Relaxed structures from a DFT study of an adlayer of atomic Mo on Mo/Si-terminated tetragonal MoSi2(110)

They can include metastable forms and reference structures, such as a clean host or a free molecule. Learned potentials proposed many of the starting structures, and made any amorphous part.

A slab (Mo50Si56), relaxed in rev-vdW-DF2 with the first 42 atoms held:
106
Lattice="12.0174 0 0 -6.0044 10.4182 0 0 0 22.5" pbc="T T F"
Si 10.746 0.245 6
Mo 8.155 0.744 6
Si 5.564 1.243 6
Si 3.021 1.733 6
Mo 0.43 2.232 6
Si 9.857 2.732 6
Si 7.314 3.222 6
Mo 4.723 3.721 6
Si 2.132 4.22 6
Si -0.411 4.71 6
Mo -3.002 5.209 6
Si 6.424 5.708 6
Si 3.881 6.198 6
Mo 1.29 6.697 6
Si -1.301 7.197 6
Si -3.844 7.686 6
Mo 5.583 8.186 6
Si 2.992 8.685 6
Si 0.449 9.175 6
Mo -2.142 9.674 6
Si -4.733 10.173 6
Mo 0 0 8.274
Si 9.426 0.499 8.274
Si 6.884 0.989 8.274
Mo 4.293 1.488 8.274
Si 1.702 1.988 8.274
Si -0.841 2.477 8.274
Mo 8.585 2.977 8.274
Si 5.994 3.476 8.274
Si 3.451 3.966 8.274
Mo 0.86 4.465 8.274
Si -1.731 4.964 8.274
Si 7.744 5.454 8.274
Mo 5.153 5.953 8.274
Si 2.562 6.452 8.274
Si 0.019 6.942 8.274
Mo -2.572 7.441 8.274
Si 6.854 7.941 8.274
Si 4.312 8.431 8.274
Mo 1.721 8.93 8.274
Si -0.871 9.429 8.274
Si -3.413 9.919 8.274
Si 3.928 6.178 10.441
Mo 8.169 0.715 10.536
Si 5.558 1.229 10.532
Si 3.024 1.751 10.546
Si 9.862 2.737 10.543
Si 7.306 3.203 10.511
Mo 4.732 3.711 10.479
Mo -2.996 5.206 10.537
Si 6.453 5.704 10.52
Mo 1.265 6.717 10.472
Si 3.004 8.681 10.523
Si 10.761 0.246 10.596
Mo 0.423 2.224 10.575
Si 2.145 4.221 10.557
Si -0.421 4.741 10.591
Si -1.311 7.188 10.641
Si -3.837 7.685 10.579
Mo 5.6 8.212 10.561
Si 0.43 9.166 10.563
Mo -2.155 9.675 10.587
Si -4.738 10.181 10.643
Si 2.601 6.353 12.415
Mo 4.296 1.51 12.739
Mo 8.558 2.932 12.726
Si 5.962 3.57 12.693
Si 7.755 5.314 12.739
Mo 5.153 5.947 12.694
Si 9.394 0.504 12.813
Si 6.805 0.961 12.775
Si 1.784 2.132 12.768
Si -0.863 2.582 12.763
Mo 0.907 4.522 12.815
Si 6.852 7.864 12.845
Si 4.289 8.353 12.782
Mo 1.752 8.907 12.761
Mo -2.61 7.399 12.863
Si -3.387 9.953 12.859
Si -0.837 9.373 12.972
Mo 12.005 0.018 13.118
Si 0.055 6.982 13.11
Si 3.459 3.966 13.201
Si -1.707 4.924 13.165
Mo 2.932 6.62 14.755
Mo 6.158 2.571 14.929
Mo 2.535 1.087 14.978
Mo 10.121 1.839 14.969
Mo 0.442 2.705 15.001
Mo 7.26 6.131 14.982
Mo -4.122 8.814 14.986
Mo 3.648 9.46 14.979
Mo 7.771 0.652 15.064
Mo 5.353 7.704 15.063
Mo 4.988 0.396 15.182
Mo 8.388 3.871 15.185
Mo 4.999 4.756 15.169
Mo -1.617 8.39 15.298
Mo 0.878 8.425 15.277
Mo 0.231 5.726 15.364
Mo -2.223 6.006 15.369
Mo 2.511 4.056 15.612
Mo 0.022 0.023 15.8
Mo -1.076 3.741 16.521
Mo 3.933 2.37 16.58
Mo 2.894 7.887 16.728
